Relaxed surfaces of NaAs2GaSi2Ge (R3m)

Miller indices refer to the conventional cell with roughly a = 3.9 Å, c = 35.6 Å. A slab's termination, or an adsorbate's site, needn't be the most stable one. Unless it was free, the lattice is the bulk crystal's, which may come from another functional.

A (0001) slab (2 As, 1 Ga, 1 Ge, 1 Na and 2 Si atoms), relaxed in r2SCAN+rVV10 with the first 3 atoms held:
7
Lattice="3.871 0 0 -1.9355 3.3524 0 0 0 24.3545" pbc="T T F"
Ga 0 2.235 10.264
Si 0 2.235 12.7
Si 0 0 13.44
Na 0 0 7.528
As 1.935 1.117 9.271
Ge 0 0 15.842
As 1.935 1.117 16.926

A (11-20) slab (12 As, 6 Ga, 6 Ge, 6 Na and 12 Si atoms), relaxed in r2SCAN+rVV10:
42
Lattice="6.7047 0 0 2.2349 11.902 0 0 0 24.4975" pbc="T T F"
Ge 6.337 8.908 6.696
As 4.634 2.182 7.045
Na 8.79 11.762 7.146
As 4.169 9.625 7.383
Ga 2.578 3.031 7.752
Si 1.992 5.435 7.837
Si 6.931 6.943 8.038
Na 5.639 11.873 8.862
As 1.089 1.854 9.234
Ga 5.596 2.941 9.16
As 7.699 9.036 9.205
Si 5.702 5.382 9.383
Si 3.484 6.133 9.445
Ge 3.408 8.502 9.35
As 4.525 1.901 11.161
Ga 2.234 2.778 11.285
Si 2.238 5.209 11.257
Ge 6.671 8.405 11.348
As 4.473 9.584 11.332
Si 6.731 6.018 11.376
Na 2.302 11.882 11.355
Si 3.378 6.018 13.122
Ge 3.319 8.405 13.15
Na 5.655 11.882 13.143
Ga 5.586 2.778 13.212
Si 5.59 5.209 13.241
As 7.825 9.584 13.166
As 1.173 1.901 13.336
Si 2.35 5.382 15.114
Si 6.836 6.133 15.053
Ge 6.76 8.502 15.147
As 4.442 1.854 15.263
Ga 2.244 2.941 15.337
As 4.347 9.036 15.293
Na 2.287 11.873 15.636
Si 3.579 6.943 16.46
Ga 5.931 3.031 16.745
Si 5.345 5.435 16.661
As 7.522 9.625 17.115
Na 5.438 11.762 17.351
As 1.282 2.182 17.453
Ge 2.985 8.908 17.801

A (0 1 -1 14) slab (12 As, 6 Ga, 6 Ge, 6 Na and 12 Si atoms), relaxed in r2SCAN+rVV10 with the first 22 atoms held:
42
Lattice="3.871 0 0 0 19.6572 0 0 0 29.8507" pbc="T T F"
Ge 1.935 7.815 12.084
Si 0 3.698 12.209
Si 1.935 2.361 12.297
As 0 9.377 12.292
As 1.935 16.406 12.303
Ga 0 17.875 12.387
Na 1.935 11.7 13.499
Ge 0 5.147 14.113
Si 1.935 1.03 14.239
As 1.935 6.709 14.322
As 0 13.738 14.333
Si 0 19.35 14.326
Ga 1.935 15.207 14.417
Na 0 9.032 15.529
Ge 1.935 2.479 16.143
Si 0 18.019 16.268
As 0 4.041 16.351
As 1.935 11.07 16.363
Ga 0 12.539 16.447
Si 1.935 16.682 16.356
Na 1.935 6.364 17.559
Ge 0 19.468 18.173
Na 0 0.33 7.443
As 1.935 2.257 8.106
Ga 0 3.508 8.851
Na 1.935 17.166 9.557
Si 1.935 6.572 10.043
As 0 19.113 10.208
Ga 1.935 0.973 10.318
Si 0 5.267 10.426
Na 0 14.388 11.576
Si 0 14.139 18.346
Si 1.935 15.415 18.252
As 1.935 1.363 18.384
Si 1.935 10.971 18.808
Ga 1.935 8.684 19.424
As 0 7.357 19.472
Si 0 12.055 19.555
Ge 1.935 16.845 20.135
As 0 18.358 20.434
Ge 0 13.894 20.981
As 1.935 15.061 21.922
